Relaxed structures: Fm-3m Pd(100) on P4/nmm LaCuOS(102)

6 cells of Pd(100) on 1 of LaCuOS(102), with [001] along [010]; the film is strained by +1.7% and −0.8% in the plane and −0.5% along its normal. The learned potential PET-MAD placed the film on the substrate, for up to three pairs of terminations. DFT then relaxed up to 6 Å on each side of the interface, with the rest of the substrate held and the rest of the film rigid, and the same atoms of each slab alone.

The interface (Cu14La14O14Pd36S14), relaxed in r2SCAN+rVV10:
92
Lattice="3.9645 0 0 0 11.5979 0 0 0 44.8" pbc="T T F"
O 0 1.165 7.258
Cu 0.004 7.125 7.838
La 3.963 3.402 7.941
S 0.002 9.42 7.857
La 1.979 0.236 8.043
S 1.986 5.981 8.117
O 1.982 2.492 8.724
Cu 1.983 8.502 8.841
O 0 3.828 10.186
Cu 0.002 9.699 10.204
S 0.006 0.429 10.705
La 3.962 6.136 10.782
La 1.981 2.91 11.083
S 1.986 8.666 11.179
O 1.982 5.188 11.631
Cu 1.984 11.006 11.607
Cu 0 0.756 13.075
O 0 6.555 13.075
S 0 3.095 13.6
La 0 8.835 13.656
La 1.982 5.631 13.94
S 1.982 11.371 13.996
Cu 1.982 2.112 14.521
O 1.982 7.911 14.521
Cu 0 3.467 15.968
O 0 9.266 15.968
S 0 5.806 16.493
La 0 11.545 16.549
La 1.982 8.342 16.833
S 1.982 2.483 16.889
Cu 1.982 4.822 17.415
O 1.982 10.621 17.415
O 0 0.378 18.861
Cu 0 6.177 18.861
La 0 2.657 19.442
S 0 8.516 19.386
La 1.982 11.052 19.727
S 1.982 5.194 19.783
O 1.982 1.733 20.308
Cu 1.982 7.532 20.308
Cu 0.003 8.895 21.712
O 0.001 3.071 21.796
S 0.001 11.21 22.218
La 0.001 5.381 22.323
S 1.984 7.92 22.643
La 1.983 2.155 22.654
Cu 1.983 10.318 23.014
O 1.983 4.463 23.212
O 0.002 6.03 24.585
La 0.002 8.329 25.093
S 1.985 10.867 25.283
S 0.003 2.621 25.416
La 1.984 5.127 25.488
O 1.984 7.51 25.939
Cu 1.985 1.722 26.099
Cu 0.003 11.379 26.231
Pd 0.003 1.861 27.824
Pd 1.986 11.325 27.884
Pd 1.986 7.498 27.987
Pd 0.004 9.397 28.025
Pd 1.986 3.734 28.05
Pd 0.004 5.597 28.078
Pd 0.004 11.452 29.839
Pd 1.986 1.7 29.868
Pd 1.986 9.477 29.931
Pd 0.004 3.635 29.964
Pd 1.986 5.62 30.005
Pd 0.004 7.535 29.98
Pd 0.004 9.506 31.842
Pd 1.986 11.412 31.843
Pd 0.004 1.708 31.856
Pd 1.986 3.631 31.864
Pd 0.004 5.596 31.885
Pd 1.986 7.561 31.898
Pd 1.986 1.736 33.789
Pd 0.004 3.669 33.789
Pd 1.986 5.602 33.789
Pd 0.004 7.535 33.789
Pd 1.986 9.468 33.789
Pd 0.004 11.401 33.789
Pd 0.003 1.736 35.706
Pd 1.986 3.669 35.706
Pd 0.003 5.602 35.706
Pd 1.986 7.535 35.706
Pd 0.003 9.468 35.706
Pd 1.986 11.401 35.706
Pd 1.985 1.736 37.612
Pd 0.003 3.669 37.612
Pd 1.985 5.602 37.612
Pd 0.003 7.535 37.612
Pd 1.985 9.468 37.612
Pd 0.003 11.401 37.612

The strained slab of Fm-3m Pd(100) alone (Pd36), relaxed in r2SCAN+rVV10:
36
Lattice="3.9645 0 0 0 11.5979 0 0 0 23.04" pbc="T T F"
Pd 0.004 1.749 6.721
Pd 1.986 3.684 6.72
Pd 0.004 5.615 6.722
Pd 1.986 7.546 6.722
Pd 0.004 9.479 6.72
Pd 1.986 11.415 6.721
Pd 1.986 1.75 8.64
Pd 0.004 3.682 8.641
Pd 1.986 5.614 8.643
Pd 0.004 7.548 8.642
Pd 1.986 9.481 8.64
Pd 0.004 11.413 8.639
Pd 0.003 1.747 10.561
Pd 1.985 3.68 10.562
Pd 0.003 5.614 10.562
Pd 1.985 7.548 10.562
Pd 0.003 9.481 10.562
Pd 1.986 11.414 10.561
Pd 1.985 1.748 12.48
Pd 0.003 3.681 12.48
Pd 1.985 5.614 12.48
Pd 0.003 7.547 12.48
Pd 1.985 9.48 12.48
Pd 0.003 11.413 12.48
Pd 0.003 1.748 14.398
Pd 1.985 3.681 14.398
Pd 0.003 5.614 14.398
Pd 1.985 7.547 14.398
Pd 0.003 9.48 14.398
Pd 1.985 11.413 14.398
Pd 1.985 1.748 16.303
Pd 0.002 3.681 16.303
Pd 1.985 5.614 16.303
Pd 0.002 7.547 16.303
Pd 1.985 9.48 16.303
Pd 0.002 11.413 16.303
